Relaxed structures: P63/mmc Zr(10-11) on Imm2 Cu2GeTe3(010)

8 cells of Zr(10-11) on 6 of Cu2GeTe3(010), with [10-1-2] along [001]; the film is strained by +0.5% and −0.8% in the plane and +0.2% along its normal. The learned potential PET-MAD placed the film on the substrate, for up to three pairs of terminations. DFT then relaxed up to 6 Å on each side of the interface, with the rest of the substrate held and the rest of the film rigid, and the same atoms of each slab alone.

The interface (Cu24Ge12Te36Zr80), relaxed in r2SCAN+rVV10:
152
Lattice="0 11.7723 0 -12.8396 0 0 0 0 35.84" pbc="T T F"
Te -10.706 4.366 6.68
Te -6.427 4.366 6.68
Te -2.147 4.366 6.68
Te -10.706 10.252 6.68
Te -6.427 10.252 6.68
Te -2.147 10.252 6.68
Cu -8.565 5.487 7.36
Cu -4.285 5.487 7.36
Cu -0.005 5.487 7.36
Cu -8.565 11.373 7.36
Cu -4.285 11.373 7.36
Cu -0.005 11.373 7.36
Ge -10.703 3.132 8.934
Ge -6.423 3.132 8.934
Ge -2.143 3.132 8.934
Ge -10.703 9.018 8.934
Ge -6.423 9.018 8.934
Ge -2.143 9.018 8.934
Te -8.562 1.495 8.98
Te -4.283 1.495 8.98
Te -0.003 1.495 8.98
Te -8.562 7.381 8.98
Te -4.283 7.381 8.98
Te -0.003 7.381 8.98
Cu -12.837 0.016 11.059
Cu -8.558 0.016 11.059
Cu -4.278 0.016 11.059
Te -10.698 4.535 11.136
Te -6.418 4.535 11.136
Te -2.139 4.535 11.136
Cu -12.837 5.902 11.059
Cu -8.558 5.902 11.059
Cu -4.278 5.902 11.059
Te -10.698 10.421 11.136
Te -6.418 10.421 11.136
Te -2.139 10.421 11.136
Te -4.22 1.634 13.031
Cu -10.689 2.786 12.992
Cu -6.452 2.846 13.015
Te -8.626 7.52 13.031
Cu -6.394 8.732 13.014
Cu -2.156 8.671 12.992
Te -8.553 1.432 13.149
Cu -2.033 2.958 13.102
Te -4.293 7.318 13.15
Cu -10.813 8.843 13.1
Te -0.007 1.466 13.151
Te -12.838 7.351 13.153
Te -6.293 4.406 15.03
Te -6.557 10.293 15.029
Te -10.189 4.355 15.092
Te -2.659 10.244 15.09
Te -1.187 4.282 15.241
Te -11.66 10.17 15.238
Ge -4.674 0.358 15.278
Ge -8.176 6.244 15.279
Ge -3.895 5.823 15.39
Ge -8.954 11.711 15.389
Ge -0.64 0.322 15.591
Ge -12.206 6.206 15.594
Te -3.658 3.111 17.345
Cu -7.449 4.123 17.347
Te -9.194 8.999 17.346
Cu -5.401 10.01 17.346
Te -11.179 1.33 17.44
Te -1.672 7.215 17.439
Cu -1.559 9.792 17.45
Cu -11.292 3.908 17.453
Zr -3.209 0.167 17.602
Te -7.443 1.328 17.631
Zr -9.639 6.055 17.604
Te -5.41 7.215 17.628
Cu -1.058 3.779 17.812
Cu -11.795 9.664 17.809
Zr -12.353 5.878 19.128
Zr -0.499 11.763 19.129
Zr -3.256 5.609 19.211
Zr -9.597 11.496 19.214
Zr -8.996 3.095 19.367
Zr -3.859 8.981 19.369
Zr -5.624 2.948 19.495
Zr -7.228 8.835 19.495
Zr -6.941 5.696 19.567
Zr -5.903 11.583 19.565
Zr -2.408 2.39 19.839
Zr -12.136 2.756 19.788
Zr -10.447 8.278 19.838
Zr -0.719 8.643 19.787
Zr -10.543 4.687 21.544
Zr -2.314 10.575 21.543
Zr -0.944 4.628 21.621
Zr -11.914 10.514 21.622
Zr -4.068 4.37 21.733
Zr -8.79 10.254 21.735
Zr -7.317 4.143 21.838
Zr -5.538 10.032 21.839
Zr -10.269 1.413 21.93
Zr -2.585 7.3 21.931
Zr -4.218 1.252 22.013
Zr -8.637 7.135 22.011
Zr -7.237 1.167 22.099
Zr -0.791 1.409 22.146
Zr -5.619 7.056 22.099
Zr -12.064 7.294 22.146
Zr -12.046 3.119 24.125
Zr -8.836 3.119 24.125
Zr -5.626 3.119 24.125
Zr -2.416 3.119 24.125
Zr -10.441 9.005 24.125
Zr -7.231 9.005 24.125
Zr -4.021 9.005 24.125
Zr -0.811 9.005 24.125
Zr -10.441 5.84 24.531
Zr -7.231 5.84 24.531
Zr -4.021 5.84 24.531
Zr -0.811 5.84 24.531
Zr -12.046 11.726 24.531
Zr -8.836 11.726 24.531
Zr -5.626 11.726 24.531
Zr -2.416 11.726 24.531
Zr -10.442 1.787 26.575
Zr -7.232 1.787 26.575
Zr -4.022 1.787 26.575
Zr -0.812 1.787 26.575
Zr -12.047 7.673 26.575
Zr -8.837 7.673 26.575
Zr -5.627 7.673 26.575
Zr -2.417 7.673 26.575
Zr -12.037 4.5 27.054
Zr -8.827 4.5 27.054
Zr -5.617 4.5 27.054
Zr -2.407 4.5 27.054
Zr -10.432 10.386 27.054
Zr -7.222 10.386 27.054
Zr -4.012 10.386 27.054
Zr -0.802 10.386 27.054
Zr -12.059 0.589 28.954
Zr -8.849 0.589 28.954
Zr -5.639 0.589 28.954
Zr -2.429 0.589 28.954
Zr -10.454 6.475 28.954
Zr -7.244 6.475 28.954
Zr -4.034 6.475 28.954
Zr -0.824 6.475 28.954
Zr -10.455 3.235 29.325
Zr -7.245 3.235 29.325
Zr -4.035 3.235 29.325
Zr -0.825 3.235 29.325
Zr -12.06 9.121 29.325
Zr -8.85 9.121 29.325
Zr -5.64 9.121 29.325
Zr -2.43 9.121 29.325

The strained slab of P63/mmc Zr(10-11) alone (Zr80), relaxed in r2SCAN+rVV10:
80
Lattice="0 11.7723 0 -12.8396 0 0 0 0 23.04" pbc="T T F"
Zr -12.044 5.741 6.514
Zr -8.834 5.74 6.513
Zr -5.625 5.742 6.515
Zr -2.415 5.741 6.514
Zr -10.446 11.627 6.514
Zr -7.237 11.627 6.515
Zr -4.026 11.627 6.515
Zr -0.817 11.627 6.514
Zr -12.054 2.537 6.901
Zr -8.844 2.537 6.901
Zr -5.633 2.537 6.901
Zr -2.424 2.537 6.901
Zr -10.442 8.422 6.901
Zr -7.233 8.423 6.901
Zr -4.023 8.423 6.901
Zr -0.813 8.422 6.901
Zr -10.444 4.478 8.834
Zr -7.234 4.478 8.833
Zr -4.024 4.477 8.834
Zr -0.814 4.478 8.834
Zr -12.051 10.364 8.834
Zr -8.841 10.363 8.834
Zr -5.631 10.363 8.834
Zr -2.421 10.363 8.834
Zr -10.445 1.304 9.255
Zr -7.235 1.304 9.256
Zr -4.026 1.304 9.256
Zr -0.816 1.304 9.256
Zr -12.05 7.191 9.256
Zr -8.84 7.19 9.256
Zr -5.63 7.19 9.257
Zr -2.42 7.19 9.257
Zr -12.05 3.102 11.313
Zr -8.84 3.102 11.313
Zr -5.63 3.102 11.313
Zr -2.42 3.102 11.313
Zr -10.445 8.988 11.313
Zr -7.235 8.988 11.313
Zr -4.025 8.988 11.313
Zr -0.815 8.988 11.313
Zr -10.445 5.823 11.719
Zr -7.235 5.823 11.719
Zr -4.025 5.823 11.719
Zr -0.815 5.823 11.719
Zr -12.05 11.709 11.719
Zr -8.84 11.709 11.719
Zr -5.63 11.709 11.719
Zr -2.42 11.709 11.719
Zr -10.446 1.77 13.763
Zr -7.236 1.77 13.763
Zr -4.026 1.77 13.763
Zr -0.816 1.77 13.763
Zr -12.051 7.656 13.763
Zr -8.841 7.656 13.763
Zr -5.631 7.656 13.763
Zr -2.421 7.656 13.763
Zr -12.041 4.483 14.242
Zr -8.831 4.483 14.242
Zr -5.621 4.483 14.242
Zr -2.411 4.483 14.242
Zr -10.436 10.369 14.242
Zr -7.226 10.369 14.242
Zr -4.016 10.369 14.242
Zr -0.806 10.369 14.242
Zr -12.063 0.572 16.142
Zr -8.853 0.572 16.142
Zr -5.643 0.572 16.142
Zr -2.433 0.572 16.142
Zr -10.458 6.458 16.142
Zr -7.248 6.458 16.142
Zr -4.038 6.458 16.142
Zr -0.828 6.458 16.142
Zr -10.459 3.218 16.513
Zr -7.249 3.218 16.513
Zr -4.039 3.218 16.513
Zr -0.829 3.218 16.513
Zr -12.064 9.104 16.513
Zr -8.854 9.104 16.513
Zr -5.644 9.104 16.513
Zr -2.434 9.104 16.513
